Relaxed structures: P63/mmc Ho(0001) on Fm-3m BaSe(100)

12 cells of Ho(0001) on 6 of BaSe(100), with [11-20] along [01-3]; the film is strained by +2.2% and −4.5% in the plane and +1.0% along its normal. The learned potential PET-MAD placed the film on the substrate, for up to three pairs of terminations. DFT then relaxed up to 6 Å on each side of the interface, with the rest of the substrate held and the rest of the film rigid, and the same atoms of each slab alone.

The interface (Ba36Ho60Se36), relaxed in r2SCAN+rVV10:
132
Lattice="4.6734 9.3468 0 -9.3468 9.3468 0 0 0 44.8" pbc="T T F"
Se 0.002 0.005 6.841
Se -4.672 4.679 6.841
Se 0.002 4.679 6.841
Se -4.672 9.352 6.841
Se 0.002 9.352 6.841
Se -4.672 14.026 6.841
Ba -2.334 2.341 6.864
Ba -7.008 7.014 6.864
Ba -2.334 7.014 6.864
Ba 2.339 7.014 6.864
Ba -7.008 11.687 6.864
Ba -2.334 11.687 6.864
Ba 0.003 0.005 10.093
Se -2.335 2.343 10.099
Ba -4.67 4.679 10.093
Ba 0.003 4.679 10.093
Se -7.008 7.017 10.099
Se -2.335 7.017 10.099
Se 2.338 7.017 10.099
Ba -4.67 9.352 10.093
Ba 0.003 9.352 10.093
Se -7.008 11.69 10.099
Se -2.335 11.69 10.099
Ba -4.67 14.026 10.093
Se 0 0 13.414
Ba -2.337 2.337 13.414
Se -4.673 4.673 13.414
Se 0 4.673 13.414
Ba -7.01 7.01 13.414
Ba -2.337 7.01 13.414
Ba 2.337 7.01 13.414
Se -4.673 9.347 13.414
Se 0 9.347 13.414
Ba -7.01 11.684 13.414
Ba -2.337 11.684 13.414
Se -4.673 14.02 13.414
Ba 0 0 16.719
Se -2.337 2.337 16.719
Ba -4.673 4.673 16.719
Ba 0 4.673 16.719
Se -7.01 7.01 16.719
Se -2.337 7.01 16.719
Se 2.337 7.01 16.719
Ba -4.673 9.347 16.719
Ba 0 9.347 16.719
Se -7.01 11.684 16.719
Se -2.337 11.684 16.719
Ba -4.673 14.02 16.719
Ba -2.322 2.373 20.007
Ba -6.99 6.993 19.986
Ba -2.338 6.997 20.02
Ba 2.328 7.012 19.974
Se -4.693 9.36 20.012
Se 0.014 9.352 19.994
Ba -7.038 11.699 20.043
Ba -2.323 11.676 20.006
Se -4.661 14.03 19.993
Se -4.658 18.654 20.014
Se 0.034 4.705 20.073
Se -0.038 14.013 20.098
Se -2.277 2.279 23.232
Ba -4.762 9.276 23.211
Ba -9.315 9.405 23.203
Ba 0.021 9.397 23.203
Ba -4.679 13.96 23.165
Se -2.325 7.15 23.258
Ba -4.529 4.687 23.448
Ba -0.057 4.721 23.418
Se -6.98 11.711 23.51
Se -2.432 11.729 23.975
Se -2.493 16.236 24.022
Se 2.561 6.944 24.073
Ho -2.301 7.643 26.119
Ho 2.538 11.303 26.099
Ho -7.751 11.079 26.298
Ho -4.582 16.915 26.273
Ho -4.277 11.024 26.404
Ho -2.61 14.119 26.363
Ho -5.827 7.866 26.541
Ho -0.865 10.958 26.516
Ho -6.422 14.189 26.466
Ho 1.253 7.969 26.552
Ho -0.413 4.684 27.004
Ho -3.885 4.755 27.012
Ho -0.351 0.515 28.962
Ho -2.651 9.813 29.131
Ho 2.857 6.751 29.213
Ho -4.55 13.026 29.156
Ho -2.992 16.123 29.174
Ho -0.71 6.832 29.299
Ho -6.158 9.913 29.251
Ho 0.875 9.935 29.287
Ho -1.142 12.966 29.343
Ho -2.221 3.563 29.405
Ho 1.35 3.572 29.361
Ho -4.161 6.819 29.378
Ho -3.979 4.723 32.059
Ho -0.474 4.723 32.059
Ho -5.926 7.839 32.059
Ho -2.421 7.839 32.059
Ho 1.084 7.839 32.059
Ho -7.874 10.954 32.059
Ho -4.369 10.954 32.059
Ho -0.864 10.954 32.059
Ho 2.641 10.954 32.059
Ho -6.316 14.07 32.059
Ho -2.811 14.07 32.059
Ho -4.758 17.186 32.059
Ho -0.291 0.524 34.967
Ho -2.238 3.64 34.967
Ho 1.267 3.64 34.967
Ho -4.186 6.756 34.967
Ho -0.68 6.756 34.967
Ho 2.825 6.756 34.967
Ho -6.133 9.871 34.967
Ho -2.628 9.871 34.967
Ho 0.877 9.871 34.967
Ho -4.575 12.987 34.967
Ho -1.07 12.987 34.967
Ho -3.017 16.103 34.967
Ho -3.972 4.715 37.742
Ho -0.467 4.715 37.742
Ho -5.919 7.831 37.742
Ho -2.414 7.831 37.742
Ho 1.091 7.831 37.742
Ho -7.866 10.947 37.742
Ho -4.361 10.947 37.742
Ho -0.856 10.947 37.742
Ho 2.649 10.947 37.742
Ho -6.308 14.062 37.742
Ho -2.803 14.062 37.742
Ho -4.75 17.178 37.742

The strained slab of P63/mmc Ho(0001) alone (Ho60), relaxed in r2SCAN+rVV10:
60
Lattice="4.6734 9.3468 0 -9.3468 9.3468 0 0 0 25.6" pbc="T T F"
Ho -2.336 7.867 7.25
Ho -3.893 4.753 7.265
Ho -0.387 4.751 7.261
Ho -5.839 7.868 7.267
Ho 1.17 7.869 7.264
Ho -7.787 10.983 7.265
Ho -4.283 10.983 7.255
Ho -0.777 10.983 7.265
Ho 2.727 10.982 7.252
Ho -6.23 14.099 7.256
Ho -2.725 14.098 7.255
Ho -4.672 17.213 7.256
Ho -0.259 0.548 9.992
Ho -2.205 3.663 9.994
Ho 1.3 3.665 9.996
Ho -4.151 6.78 9.996
Ho -0.648 6.78 9.993
Ho 2.858 6.78 9.995
Ho -6.099 9.896 9.998
Ho -2.595 9.895 9.992
Ho 0.911 9.896 9.996
Ho -4.542 13.011 9.992
Ho -1.038 13.012 9.996
Ho -2.984 16.127 9.994
Ho -3.957 4.735 12.813
Ho -0.452 4.735 12.813
Ho -5.905 7.85 12.813
Ho -2.4 7.85 12.813
Ho 1.105 7.85 12.813
Ho -7.852 10.966 12.813
Ho -4.347 10.966 12.813
Ho -0.842 10.966 12.813
Ho 2.663 10.966 12.813
Ho -6.294 14.081 12.813
Ho -2.789 14.081 12.813
Ho -4.736 17.197 12.813
Ho -0.269 0.536 15.72
Ho -2.216 3.652 15.72
Ho 1.289 3.652 15.72
Ho -4.164 6.767 15.72
Ho -0.659 6.767 15.72
Ho 2.846 6.767 15.72
Ho -6.111 9.883 15.72
Ho -2.606 9.883 15.72
Ho 0.899 9.883 15.72
Ho -4.553 12.999 15.72
Ho -1.048 12.999 15.72
Ho -2.995 16.114 15.72
Ho -3.95 4.727 18.496
Ho -0.445 4.727 18.496
Ho -5.897 7.843 18.496
Ho -2.392 7.843 18.496
Ho 1.113 7.843 18.496
Ho -7.844 10.958 18.496
Ho -4.339 10.958 18.496
Ho -0.834 10.958 18.496
Ho 2.671 10.958 18.496
Ho -6.287 14.074 18.496
Ho -2.781 14.074 18.496
Ho -4.729 17.19 18.496
